Relaxed structures from a DFT study of an O vacancy in a stack of amorphous HfO2 between TaN(001) electrodes

They can include metastable forms and reference structures, such as a clean host or a free molecule. Learned potentials proposed many of the starting structures, and made any amorphous part.

A periodic cell (Hf57N65O113Ta65, net moment 1 μB), relaxed in r2SCAN:
300
Lattice="11.2093 0 0 0 11.2093 0 0.0931 0.4669 27.5963" pbc="T T T"
Ta 7.062 1.603 0.036
Ta 8.612 4.008 0.003
N 10.982 4.526 0.025
N 8.428 6.273 0.049
Ta 8.237 8.526 0.048
Ta 4.715 3.13 0.14
Ta 6.362 5.622 0.07
Ta 10.528 6.935 0.062
N 5.795 8.035 0.135
Ta 1.01 9.312 0.082
Ta 9.784 10.894 0.081
N 0.723 0.249 0.188
Ta 2.993 0.712 0.153
N 9.314 1.944 0.207
Ta 0.355 2.366 0.22
Ta 1.971 4.797 0.153
Ta 3.557 7.523 0.198
N 3.295 9.747 0.244
Ta 5.391 10.413 0.177
N 7.6 10.639 0.175
Ta 1.591 7.196 2.02
Ta 2.34 2.915 2.117
N 8.891 4.211 2.088
Ta 3.971 5.474 2.073
N 7.946 8.326 2.06
Ta 4.984 1.132 2.191
Ta 6.731 3.678 2.16
N 6.197 5.843 2.186
Ta 8.405 6.251 2.248
N 10.615 6.722 2.238
Ta 10.136 8.901 2.208
N 9.668 11.216 2.227
N 2.712 0.788 2.269
Ta 9.17 2.13 2.322
N 0.201 2.327 2.333
N 4.527 3.315 2.308
N 1.217 9.249 2.3
N 5.559 10.169 2.255
Ta 0.591 0.086 2.395
N 7.143 1.462 2.417
N 1.846 5.066 2.407
N 3.697 7.67 2.408
Ta 5.854 8.004 2.441
Ta 3.364 9.873 2.44
Ta 7.693 10.467 2.375
Ta 10.958 4.544 2.454
N 4.182 5.323 4.303
Ta 7.967 8.467 4.287
Ta 2.841 0.548 4.411
N 4.937 1.13 4.437
Ta 0.156 2.579 4.429
N 6.747 3.813 4.358
Ta 8.949 4.134 4.377
Ta 6.249 6 4.387
Ta 10.521 6.62 4.423
N 1.52 7.206 4.366
Ta 5.36 10.187 4.439
Ta 9.845 10.924 4.421
N 9.264 1.861 4.515
N 2.378 2.867 4.466
Ta 1.051 9.429 4.502
N 0.694 0.446 4.575
Ta 4.657 3.251 4.629
Ta 2.061 5.098 4.595
N 8.395 6.295 4.585
Ta 3.775 7.471 4.571
N 10.146 8.76 4.574
N 3.227 9.595 4.65
N 7.575 10.636 4.627
Ta 7.073 1.594 4.672
N 11.112 4.638 4.728
N 5.838 8.126 4.73
N 8.018 8.39 6.352
N 2.941 0.821 6.572
N 0.15 2.323 6.619
Ta 6.73 3.604 6.648
N 8.779 4.267 6.588
Ta 4.013 5.562 6.611
N 6.261 5.79 6.616
N 10.639 6.699 6.648
N 0.986 9.151 6.611
Ta 5.07 1.259 6.726
Ta 9.198 2.093 6.692
N 4.422 3.418 6.725
N 1.869 4.858 6.671
Ta 1.643 7.037 6.673
N 3.705 7.783 6.734
N 5.37 10.244 6.683
N 9.748 11.041 6.662
Ta 0.806 0.182 6.771
N 7.238 1.275 6.786
Ta 3.116 9.89 6.786
Ta 2.266 2.782 6.918
Ta 5.942 8.028 6.888
Ta 10.911 4.511 6.973
Ta 8.4 6.405 6.986
Ta 10.031 8.825 6.97
Ta 7.607 10.357 7.021
Ta 2.791 0.731 8.819
Ta 4.704 3.208 8.804
N 6.796 3.812 8.843
Ta 1.988 5.152 8.793
N 4.134 5.449 8.825
N 1.612 7.227 8.814
Ta 1.001 9.309 8.787
N 4.964 1.011 8.946
Ta 7.036 1.705 8.857
N 9.286 1.942 8.85
Ta 0.235 2.503 8.855
Ta 9.02 4.109 8.927
Ta 6.266 5.966 8.857
Ta 10.568 6.788 8.903
Ta 3.94 7.63 8.865
Ta 5.459 10.029 8.896
Ta 9.835 11.017 8.854
N 0.67 0.331 8.99
N 3.211 9.739 8.99
N 2.478 2.941 9.137
N 11.143 4.691 9.25
N 7.601 10.698 9.165
N 8.455 6.258 9.26
Ta 8.015 8.452 9.257
N 10.116 8.888 9.321
N 5.96 8.011 9.644
O 1.144 9.268 10.835
O 6.89 1.464 10.872
O 2.021 5.152 10.908
O 3.036 0.762 10.974
O 0.315 2.523 10.988
O 9.162 4.125 10.977
O 6.383 5.727 11
O 3.69 7.703 10.977
O 5.05 10.154 11.016
O 9.759 11.189 11.033
O 4.643 3.121 11.061
O 10.503 6.807 11.077
Hf 7.791 10.809 11.293
Hf 2.439 2.968 11.361
Hf 3.016 9.766 11.44
Hf 8.387 5.951 11.488
Hf 10.512 8.934 11.536
Hf 11.155 4.657 11.621
Hf 5.053 1.062 11.693
Hf 5.766 7.655 11.708
Hf 2.807 6.361 12.429
Hf 10.87 1.295 12.541
Hf 5.373 4.21 12.808
O 4.745 6.158 12.79
O 0.043 10.489 12.827
O 6.408 11.199 12.777
O 7.521 7.292 12.866
O 2.434 8.315 12.944
O 3.203 4.25 13.019
O 1.784 1.834 13.07
O 7.338 4.267 13.125
O 9.667 5.439 13.106
O 8.95 1.664 13.259
O 0.999 5.717 13.276
O 8.578 10.031 13.316
O 3.306 10.664 13.286
O 10.831 3.297 13.445
O 5.015 2.194 13.461
O 10.534 8.163 13.534
O 5.335 8.621 13.565
Hf 1.569 3.741 14.084
Hf 8.93 3.69 14.149
Hf 7.533 0.547 14.299
Hf 7.227 8.425 14.491
Hf 3.539 8.851 14.516
Hf 10.269 9.982 14.534
O 0.155 0.842 14.649
Hf 10.805 6.455 14.581
Hf 2.371 0.62 14.773
O 5.308 4.334 15.018
O 3.079 6.903 14.996
O 7.028 2.154 15.33
O 2.823 2.658 15.339
O 6.593 10.197 15.342
O 2.014 9.862 15.481
O 4.232 0.418 15.602
O 9.395 5.31 15.587
Hf 4.866 2.415 15.663
O 0.83 4.957 15.731
O 8.951 8.718 15.71
O 8.968 11.413 15.695
O 6.662 7.075 15.768
O 9.448 2.8 16.064
O 0.541 7.514 16.077
Hf 10.845 1.275 16.539
Hf 5.997 5.456 16.533
O 10.861 10.325 16.513
Hf 2.238 6.189 16.645
O 1.656 0.953 16.932
Hf 5.509 10.584 17.01
O 4.143 5.651 17.201
Hf 1.061 9.121 17.219
O 5.764 1.428 17.282
O 7.06 3.88 17.301
Hf 10.151 4.519 17.315
Hf 7.815 1.845 17.352
O 0.329 3.044 17.488
Hf 8.998 9.789 17.465
O 2.541 7.821 17.758
O 7.373 10.925 17.831
O 4.085 3.049 17.909
O 9.617 0.686 18.077
O 5.536 8.875 18.238
Hf 2.08 2.468 18.251
O 8.817 5.578 18.474
O 11.264 5.98 18.504
O 10.637 8.712 18.455
O 9.193 3.116 18.643
O 2.252 4.743 18.608
O 8.146 8.287 18.648
O 4.246 11.065 18.647
O 6.172 5.813 18.74
Hf 3.672 9.042 19.012
O 1.786 9.938 19.009
Hf 4.936 1.633 19.291
O 6.907 2.275 19.336
Hf 4.221 5.085 19.256
Hf 7.478 4.287 19.361
Hf 9.667 7.153 19.436
O 0.809 1.575 19.633
O 4.158 7.133 19.635
Hf 6.41 7.718 19.724
Hf 10.012 1.572 19.911
O 3.118 2.219 20.121
Hf 1.245 5.638 20.188
O 10.422 10.788 20.389
O 5.437 3.955 20.603
Hf 0.803 9.652 20.687
O 8.389 0.723 20.76
O 7.975 6.677 20.776
O 1.671 7.651 20.831
O 0.715 3.912 20.986
O 4.166 9.252 21.003
O 7.05 9.282 20.996
O 5.52 0.818 21.06
O 8.384 3.57 21.067
O 3.168 5.345 21.068
O 10.581 6 21.06
O 10.233 8.521 21.126
O 5.596 6.893 21.524
Hf 1.577 1.997 21.559
Hf 8.85 10.172 21.671
Hf 7.135 1.897 21.777
O 10.648 2.038 21.841
O 1.724 11.016 21.823
Hf 3.548 7.395 21.872
Hf 10.061 4.179 22.058
Hf 5.596 10.245 22.174
Hf 4.576 4.251 22.567
Hf 7.203 6.904 22.724
O 2.879 3.085 22.815
Hf 10.422 7.303 22.793
O 7.182 11.284 22.879
O 5.84 2.591 23.246
O 9.116 5.767 23.164
O 8.683 8.46 23.179
O 9.846 11.059 23.193
O 6.471 5.064 23.328
O 2.628 8.693 23.303
O 8.688 2.715 23.399
O 3.898 6.027 23.389
O 4.252 11.154 23.431
O 5.912 8.554 23.457
O 0.794 6.386 23.607
O 1.204 1.361 23.69
O 11.168 3.781 23.654
O 11.205 8.89 23.869
Hf 2.349 10.754 23.872
Hf 10.377 1.702 24.06
Hf 7.394 3.777 24.703
Hf 9.566 9.764 24.832
Hf 5.27 1.225 24.899
Hf 2.277 2.93 24.854
O 4.252 3.767 24.867
Hf 1.507 7.889 25.008
Hf 11.086 5.044 25.285
O 3.085 1.154 25.367
Hf 4.206 5.77 25.421
O 7.136 1.899 25.482
O 6.129 6.552 25.542
Hf 5.839 8.602 25.507
O 9.843 0.491 25.61
O 9.122 4.442 25.566
O 2.021 5.16 25.559
O 10.758 7.002 25.636
O 3.72 7.828 25.597
O 7.84 9.005 25.631
O 1.666 9.887 25.571
O 5.523 10.586 25.68
O 0.374 2.845 25.751
N 6.664 4.143 26.689
N 10.355 9.386 26.727
N 5.04 1.654 26.915
N 1.602 7.515 27.319
N 2.627 3.23 27.369
N 4.237 5.78 27.514

A periodic cell (Hf57N65O113Ta65), relaxed in r2SCAN:
300
Lattice="11.2093 0 0 0 11.2093 0 0.0931 0.4669 27.5963" pbc="T T T"
Ta 7.055 1.601 0.03
Ta 8.606 4.012 0.001
N 10.982 4.526 0.036
Ta 8.232 8.526 0.046
Ta 2.993 0.717 0.146
Ta 4.709 3.135 0.129
Ta 6.351 5.627 0.069
N 8.423 6.275 0.061
Ta 10.532 6.934 0.064
N 5.793 8.037 0.139
Ta 1.003 9.319 0.075
Ta 9.779 10.896 0.073
N 0.717 0.253 0.188
N 9.309 1.946 0.203
Ta 0.346 2.371 0.221
Ta 1.968 4.808 0.161
Ta 3.564 7.521 0.204
N 3.29 9.75 0.249
Ta 5.387 10.409 0.177
N 7.596 10.637 0.178
Ta 1.587 7.198 2.032
Ta 2.325 2.919 2.128
N 8.886 4.21 2.086
Ta 3.969 5.475 2.077
N 7.952 8.327 2.064
Ta 4.982 1.142 2.179
Ta 6.722 3.68 2.159
N 6.189 5.843 2.185
N 10.606 6.722 2.246
Ta 10.133 8.903 2.199
N 9.663 11.209 2.227
N 2.711 0.792 2.268
Ta 9.161 2.13 2.315
N 0.188 2.325 2.335
N 4.518 3.317 2.309
Ta 8.393 6.246 2.259
N 1.213 9.253 2.296
N 5.548 10.174 2.262
Ta 0.589 0.088 2.396
N 7.138 1.467 2.419
N 1.844 5.072 2.422
N 3.694 7.674 2.413
Ta 5.854 8.005 2.437
Ta 3.356 9.878 2.444
Ta 7.681 10.471 2.381
Ta 10.956 4.543 2.455
N 4.184 5.333 4.309
Ta 7.964 8.48 4.29
Ta 2.844 0.556 4.415
N 4.937 1.149 4.413
Ta 0.155 2.584 4.429
N 6.734 3.807 4.363
Ta 8.944 4.143 4.373
Ta 6.254 6.004 4.384
Ta 10.511 6.621 4.428
N 1.514 7.212 4.375
Ta 5.349 10.202 4.448
Ta 9.839 10.933 4.425
N 9.262 1.873 4.514
N 2.374 2.873 4.479
Ta 1.043 9.433 4.501
N 0.695 0.45 4.576
Ta 4.636 3.262 4.645
Ta 2.063 5.109 4.613
N 8.391 6.304 4.593
Ta 3.77 7.476 4.572
N 10.141 8.767 4.566
N 7.569 10.643 4.636
Ta 7.074 1.59 4.68
N 11.11 4.643 4.731
N 5.831 8.133 4.727
N 3.217 9.598 4.653
N 8.014 8.394 6.354
N 2.938 0.825 6.576
N 0.141 2.329 6.62
N 8.772 4.266 6.586
Ta 4.012 5.566 6.624
N 6.257 5.794 6.621
N 0.976 9.16 6.614
Ta 5.071 1.264 6.699
Ta 9.191 2.096 6.697
Ta 6.721 3.605 6.662
N 1.862 4.867 6.692
N 10.634 6.705 6.656
Ta 1.636 7.046 6.679
N 3.697 7.786 6.739
N 5.363 10.248 6.687
N 9.744 11.047 6.66
Ta 0.798 0.191 6.773
N 7.234 1.288 6.806
N 4.416 3.42 6.75
Ta 3.103 9.895 6.789
Ta 2.256 2.786 6.925
Ta 5.936 8.033 6.884
Ta 10.905 4.513 6.979
Ta 8.396 6.404 6.985
Ta 10.026 8.834 6.972
Ta 7.603 10.365 7.025
Ta 2.78 0.745 8.824
Ta 4.698 3.217 8.823
Ta 1.986 5.172 8.814
N 4.133 5.456 8.839
N 1.605 7.237 8.822
Ta 0.993 9.308 8.797
N 4.947 1.024 8.898
Ta 7.015 1.707 8.879
N 9.272 1.952 8.857
Ta 0.228 2.51 8.865
N 6.79 3.817 8.855
Ta 9.012 4.116 8.93
Ta 6.263 5.98 8.868
Ta 10.553 6.807 8.915
Ta 3.94 7.639 8.875
Ta 5.449 10.034 8.902
Ta 9.814 11.034 8.857
N 0.654 0.334 8.989
N 3.203 9.748 8.992
N 2.468 2.957 9.141
N 11.138 4.71 9.246
Ta 8.007 8.466 9.238
N 7.586 10.701 9.176
N 8.447 6.269 9.267
N 10.104 8.91 9.321
N 5.961 8.023 9.662
O 1.127 9.267 10.842
O 6.836 1.442 10.884
O 2.016 5.181 10.925
O 3.028 0.771 10.956
O 0.309 2.547 10.99
O 9.161 4.13 10.979
O 6.381 5.745 10.999
O 3.685 7.708 10.982
O 5.059 10.16 11.016
O 9.74 11.21 11.026
O 4.631 3.107 11.082
O 10.476 6.825 11.073
Hf 7.778 10.813 11.313
Hf 2.434 2.997 11.367
Hf 3.007 9.765 11.442
Hf 8.384 5.946 11.5
Hf 11.152 4.679 11.638
Hf 10.484 8.973 11.564
Hf 5.754 7.654 11.737
Hf 5.01 1.033 11.776
Hf 10.847 1.313 12.544
Hf 2.803 6.403 12.478
Hf 5.356 4.199 12.844
O 4.746 6.154 12.801
O 7.529 7.314 12.845
O 0.062 10.529 12.81
O 6.424 11.189 12.815
O 3.192 4.268 13.039
O 2.466 8.364 12.959
O 1.785 1.863 13.053
O 7.33 4.279 13.131
O 9.663 5.455 13.111
O 3.393 10.739 13.226
O 8.939 1.682 13.255
O 0.993 5.735 13.289
O 8.648 10.011 13.297
O 10.828 3.318 13.445
O 4.973 2.191 13.49
O 10.58 8.164 13.507
O 5.348 8.609 13.591
Hf 1.561 3.757 14.102
Hf 8.929 3.699 14.157
Hf 7.594 0.49 14.327
Hf 7.283 8.414 14.509
O 0.157 0.895 14.64
Hf 10.809 6.48 14.612
Hf 3.574 8.927 14.56
Hf 10.416 9.954 14.578
Hf 2.359 0.649 14.715
O 5.308 4.303 15.037
O 3.1 6.972 15.015
O 1.796 9.905 15.202
O 7.008 2.078 15.341
O 2.814 2.665 15.355
O 6.598 10.15 15.353
O 4.202 0.362 15.59
O 9.399 5.306 15.587
Hf 4.86 2.384 15.687
O 0.831 4.984 15.734
O 6.719 7.033 15.748
O 9.025 8.693 15.703
O 9.052 11.351 15.668
O 0.593 7.58 16.023
O 9.425 2.777 16.056
Hf 10.853 1.262 16.543
Hf 6.003 5.448 16.541
O 10.911 10.324 16.588
Hf 2.229 6.211 16.656
O 1.674 0.915 16.917
Hf 5.474 10.547 17.028
Hf 1.267 9.207 17.122
O 4.143 5.681 17.199
O 5.749 1.391 17.292
O 7.057 3.863 17.293
Hf 10.14 4.503 17.317
Hf 7.799 1.822 17.369
O 0.342 3.032 17.442
Hf 9.054 9.772 17.482
O 7.397 10.902 17.789
O 4.103 3.041 17.896
O 2.271 7.623 18.04
O 9.6 0.699 18.076
Hf 2.088 2.457 18.225
O 5.585 8.826 18.232
O 8.804 5.582 18.461
O 11.242 5.918 18.482
O 10.735 8.72 18.508
O 9.203 3.119 18.645
O 2.257 4.693 18.596
O 8.185 8.285 18.648
O 6.179 5.791 18.735
O 4.323 11.029 18.71
Hf 3.673 8.952 18.908
O 1.859 9.985 18.974
Hf 4.225 5.056 19.24
Hf 4.942 1.607 19.296
O 6.914 2.266 19.328
Hf 7.494 4.282 19.359
Hf 9.707 7.16 19.409
O 0.793 1.595 19.612
O 4.196 7.101 19.63
Hf 6.424 7.701 19.729
Hf 9.996 1.574 19.912
O 3.115 2.2 20.102
Hf 1.263 5.652 20.144
O 10.402 10.798 20.375
O 5.443 3.947 20.61
Hf 0.784 9.632 20.566
O 8.376 0.72 20.769
O 7.991 6.664 20.779
O 1.656 7.646 20.876
O 0.742 3.926 20.982
O 10.605 6.005 21.042
O 4.188 9.228 20.979
O 7.058 9.274 21
O 5.52 0.838 21.089
O 8.404 3.561 21.07
O 3.18 5.342 21.051
O 10.217 8.526 21.113
Hf 1.582 1.981 21.532
O 5.609 6.87 21.533
Hf 8.851 10.167 21.662
Hf 7.144 1.891 21.805
O 10.655 2.044 21.835
Hf 3.556 7.403 21.848
O 1.69 10.98 21.79
Hf 10.094 4.187 22.035
Hf 5.581 10.242 22.141
Hf 4.584 4.261 22.542
Hf 7.225 6.895 22.711
O 2.897 3.078 22.803
Hf 10.441 7.31 22.767
O 7.173 11.279 22.89
O 9.148 5.765 23.157
O 8.697 8.452 23.182
O 9.846 11.056 23.193
O 5.836 2.6 23.266
O 6.48 5.062 23.34
O 2.637 8.675 23.32
O 8.684 2.697 23.411
O 3.894 6.023 23.386
O 4.236 11.138 23.43
O 5.918 8.554 23.452
O 11.177 3.772 23.649
O 0.783 6.372 23.627
O 1.211 1.354 23.671
Hf 2.329 10.718 23.829
O 11.21 8.881 23.879
Hf 10.382 1.694 24.045
Hf 7.395 3.765 24.7
Hf 2.275 2.924 24.826
Hf 9.566 9.756 24.82
Hf 5.253 1.219 24.89
O 4.238 3.759 24.908
Hf 1.51 7.879 25.008
Hf 11.084 5.047 25.265
O 3.079 1.165 25.375
Hf 4.205 5.77 25.406
O 7.122 1.892 25.491
Hf 5.836 8.605 25.479
O 9.85 0.488 25.608
O 9.12 4.446 25.569
O 2.018 5.177 25.575
O 6.122 6.557 25.556
O 3.722 7.829 25.61
O 7.838 9.003 25.633
O 1.663 9.882 25.569
O 10.761 7 25.657
O 5.515 10.584 25.688
O 0.383 2.852 25.751
N 6.663 4.145 26.688
N 10.347 9.385 26.728
N 5.038 1.649 26.916
N 1.603 7.523 27.337
N 2.618 3.238 27.399
N 4.228 5.777 27.509

A periodic cell (Hf57N65O113Ta65, net moment 1 μB), relaxed in HSE06:
300
Lattice="11.2093 0 0 0 11.2093 0 0.0931 0.4669 27.5963" pbc="T T T"
Ta 8.61 4.024 0.034
Ta 7.054 1.62 0.061
N 10.986 4.528 0.059
Ta 6.364 5.637 0.102
N 8.433 6.282 0.07
Ta 10.53 6.947 0.097
Ta 8.228 8.539 0.069
Ta 1.01 9.329 0.112
Ta 9.786 10.902 0.098
N 0.721 0.274 0.206
Ta 3.013 0.732 0.163
N 9.309 1.946 0.23
Ta 0.354 2.379 0.247
Ta 4.722 3.144 0.167
Ta 1.984 4.822 0.183
Ta 3.57 7.514 0.23
N 5.791 8.057 0.154
Ta 5.388 10.428 0.208
N 7.612 10.653 0.201
N 3.289 9.78 0.263
Ta 2.319 2.95 2.132
N 8.898 4.211 2.118
Ta 3.971 5.489 2.085
Ta 1.594 7.238 2.056
N 7.942 8.328 2.074
N 2.724 0.829 2.245
Ta 4.983 1.138 2.239
Ta 6.741 3.692 2.196
N 6.194 5.859 2.214
Ta 10.121 8.906 2.197
Ta 9.173 2.133 2.333
N 4.52 3.329 2.3
Ta 8.398 6.255 2.257
N 10.615 6.733 2.264
N 1.19 9.274 2.345
N 5.547 10.185 2.27
N 9.691 11.169 2.273
Ta 0.632 0.115 2.412
N 7.157 1.462 2.417
N 0.189 2.349 2.353
N 1.852 5.113 2.418
N 3.7 7.693 2.426
Ta 3.353 9.901 2.444
Ta 7.68 10.468 2.392
Ta 10.971 4.568 2.468
Ta 5.855 8.026 2.456
N 4.198 5.326 4.314
Ta 7.973 8.488 4.285
Ta 2.855 0.568 4.371
Ta 0.194 2.615 4.438
N 6.807 3.879 4.364
Ta 8.99 4.156 4.389
Ta 6.256 6.019 4.403
Ta 10.54 6.62 4.43
N 1.544 7.219 4.397
Ta 5.395 10.145 4.435
N 4.926 1.076 4.524
N 9.264 1.893 4.506
N 2.395 2.895 4.465
N 10.152 8.796 4.527
Ta 1.058 9.456 4.547
Ta 9.898 10.97 4.475
N 0.732 0.489 4.557
Ta 7.017 1.643 4.638
Ta 4.724 3.241 4.563
Ta 2.07 5.103 4.592
N 8.414 6.32 4.581
Ta 3.812 7.491 4.577
N 7.594 10.658 4.622
N 11.137 4.66 4.731
N 5.869 8.12 4.729
N 3.246 9.634 4.651
N 8.024 8.425 6.34
N 2.891 0.841 6.547
N 0.152 2.347 6.608
Ta 6.763 3.606 6.586
N 8.801 4.279 6.604
Ta 4.021 5.567 6.593
N 6.284 5.814 6.63
N 0.996 9.162 6.636
Ta 0.819 0.185 6.714
Ta 9.19 2.102 6.67
N 4.466 3.396 6.665
N 1.875 4.875 6.663
N 10.667 6.722 6.655
Ta 1.668 7.036 6.68
N 3.721 7.796 6.728
N 5.39 10.232 6.705
N 9.758 11.061 6.656
N 7.194 1.327 6.752
Ta 3.136 9.913 6.796
Ta 5.007 1.22 6.856
Ta 2.291 2.808 6.868
Ta 5.967 8.041 6.883
Ta 10.921 4.528 6.963
Ta 8.426 6.437 6.954
Ta 10.03 8.846 6.955
Ta 7.63 10.401 6.994
Ta 2.892 0.73 8.808
Ta 7.047 1.709 8.845
N 9.296 1.959 8.807
Ta 0.244 2.515 8.816
Ta 4.714 3.183 8.779
N 6.803 3.794 8.787
Ta 2.015 5.154 8.773
N 4.149 5.455 8.803
Ta 6.267 5.978 8.837
N 1.625 7.227 8.806
Ta 1.025 9.318 8.778
Ta 9.834 10.999 8.827
N 0.712 0.328 8.89
Ta 9.065 4.128 8.905
Ta 10.573 6.782 8.887
Ta 3.957 7.637 8.854
Ta 5.492 9.994 8.917
N 3.234 9.736 8.988
N 5.025 0.979 9.105
N 2.49 2.924 9.09
N 7.619 10.707 9.133
N 11.175 4.699 9.215
N 8.454 6.243 9.22
Ta 8.037 8.45 9.222
N 10.145 8.874 9.282
N 5.976 7.99 9.669
O 7.02 1.504 10.849
O 1.14 9.273 10.822
O 2.038 5.125 10.874
O 3.05 0.751 10.975
O 0.336 2.511 10.958
O 4.664 3.13 11.004
O 9.191 4.14 10.951
O 6.396 5.7 10.997
O 3.697 7.685 10.954
O 5.032 10.103 11.024
O 9.835 11.176 10.992
O 10.502 6.802 11.055
Hf 2.459 2.941 11.333
Hf 7.871 10.829 11.252
Hf 3.011 9.752 11.441
Hf 5.129 1.048 11.521
Hf 8.411 5.954 11.472
Hf 10.517 8.932 11.535
Hf 11.184 4.636 11.595
Hf 5.773 7.657 11.717
Hf 2.827 6.346 12.387
Hf 10.911 1.289 12.535
Hf 5.421 4.234 12.706
O 6.454 11.21 12.69
O 4.761 6.159 12.776
O 0.049 10.482 12.837
O 7.525 7.294 12.856
O 2.451 8.279 12.923
O 3.248 4.226 12.961
O 1.786 1.813 13.055
O 7.37 4.261 13.106
O 9.692 5.427 13.085
O 8.992 1.65 13.234
O 1.029 5.697 13.227
O 5.087 2.183 13.345
O 8.617 10.025 13.288
O 3.22 10.617 13.293
O 10.86 3.292 13.432
O 10.551 8.15 13.534
O 5.34 8.618 13.572
Hf 1.614 3.729 14.041
Hf 8.957 3.671 14.13
Hf 7.575 0.494 14.25
Hf 7.225 8.397 14.506
Hf 3.53 8.867 14.514
Hf 10.292 9.972 14.55
Hf 10.849 6.423 14.552
O 0.165 0.838 14.665
Hf 2.342 0.597 14.779
O 5.325 4.313 14.972
O 3.09 6.917 14.995
O 7.069 2.117 15.271
O 2.89 2.622 15.266
O 6.615 10.192 15.317
Hf 4.922 2.35 15.412
O 4.239 0.348 15.506
O 1.993 9.846 15.52
O 9.449 5.289 15.567
O 0.912 4.954 15.67
O 8.948 8.733 15.713
O 8.999 11.396 15.666
O 6.669 7.037 15.767
O 9.436 2.794 16.064
O 0.523 7.482 16.086
Hf 5.965 5.423 16.514
O 10.863 10.339 16.546
Hf 10.836 1.291 16.555
Hf 2.259 6.193 16.621
O 1.66 1.037 16.942
Hf 5.48 10.607 16.971
O 5.673 1.488 17.202
O 4.123 5.614 17.201
Hf 1.018 9.073 17.24
Hf 7.761 1.862 17.324
O 7.074 3.899 17.273
Hf 10.1 4.519 17.343
O 0.302 3.081 17.504
Hf 8.974 9.815 17.459
O 2.55 7.837 17.738
O 7.336 10.97 17.773
O 9.579 0.702 18.077
O 4.057 3.144 18.176
O 5.518 8.899 18.243
Hf 2.037 2.501 18.328
O 8.768 5.581 18.497
O 11.201 5.978 18.542
O 10.596 8.715 18.468
O 9.151 3.116 18.637
O 2.2 4.772 18.639
O 4.229 11.065 18.606
O 8.119 8.316 18.657
O 6.135 5.791 18.752
Hf 3.658 9.048 19.014
O 1.76 9.921 19.016
Hf 4.902 1.619 19.301
O 6.862 2.272 19.286
Hf 4.197 5.051 19.271
Hf 7.44 4.265 19.36
Hf 9.622 7.156 19.453
O 4.14 7.156 19.645
O 0.732 1.623 19.658
Hf 6.381 7.716 19.718
Hf 9.938 1.577 19.932
O 3.057 2.087 20.193
Hf 1.209 5.647 20.214
O 10.38 10.801 20.411
O 5.424 3.953 20.66
Hf 0.765 9.66 20.691
O 8.33 0.716 20.784
O 7.945 6.702 20.787
O 1.638 7.654 20.853
O 0.688 3.926 21.034
O 4.124 9.27 21.017
O 7.018 9.286 21.017
O 5.505 0.831 21.084
O 8.373 3.535 21.055
O 3.149 5.355 21.082
O 10.544 6.008 21.085
O 10.209 8.532 21.145
O 5.571 6.914 21.532
Hf 1.533 1.998 21.597
Hf 8.817 10.172 21.694
Hf 7.106 1.897 21.833
O 10.601 2.043 21.867
Hf 3.528 7.398 21.87
O 1.667 11.004 21.86
Hf 10.024 4.182 22.081
Hf 5.564 10.25 22.179
Hf 4.549 4.258 22.6
Hf 7.173 6.92 22.731
O 2.847 3.093 22.85
Hf 10.391 7.306 22.81
O 7.137 11.295 22.916
O 9.072 5.782 23.17
O 8.662 8.47 23.194
O 9.8 11.066 23.223
O 5.812 2.602 23.289
O 2.593 8.69 23.33
O 8.65 2.732 23.418
O 6.442 5.082 23.36
O 3.877 6.045 23.403
O 5.9 8.563 23.48
O 4.234 11.137 23.467
O 0.739 6.377 23.648
O 1.179 1.365 23.726
O 11.109 3.781 23.684
O 11.173 8.881 23.901
Hf 2.328 10.742 23.889
Hf 10.35 1.711 24.074
Hf 7.376 3.802 24.739
Hf 5.276 1.214 24.922
Hf 2.279 2.935 24.884
O 4.226 3.803 24.891
Hf 9.557 9.769 24.86
Hf 1.481 7.89 25.039
Hf 11.08 5.048 25.316
O 3.089 1.168 25.39
Hf 4.189 5.801 25.438
O 7.132 1.92 25.512
Hf 5.832 8.611 25.528
O 9.855 0.493 25.635
O 9.108 4.461 25.6
O 2.014 5.201 25.593
O 6.118 6.568 25.584
O 3.716 7.847 25.623
O 1.646 9.885 25.593
O 10.766 7.008 25.69
O 7.835 9.013 25.659
O 5.527 10.592 25.726
O 0.384 2.883 25.778
N 6.659 4.155 26.724
N 10.345 9.394 26.76
N 5.046 1.673 26.925
N 2.622 3.248 27.414
N 1.604 7.531 27.37
N 4.24 5.779 27.53
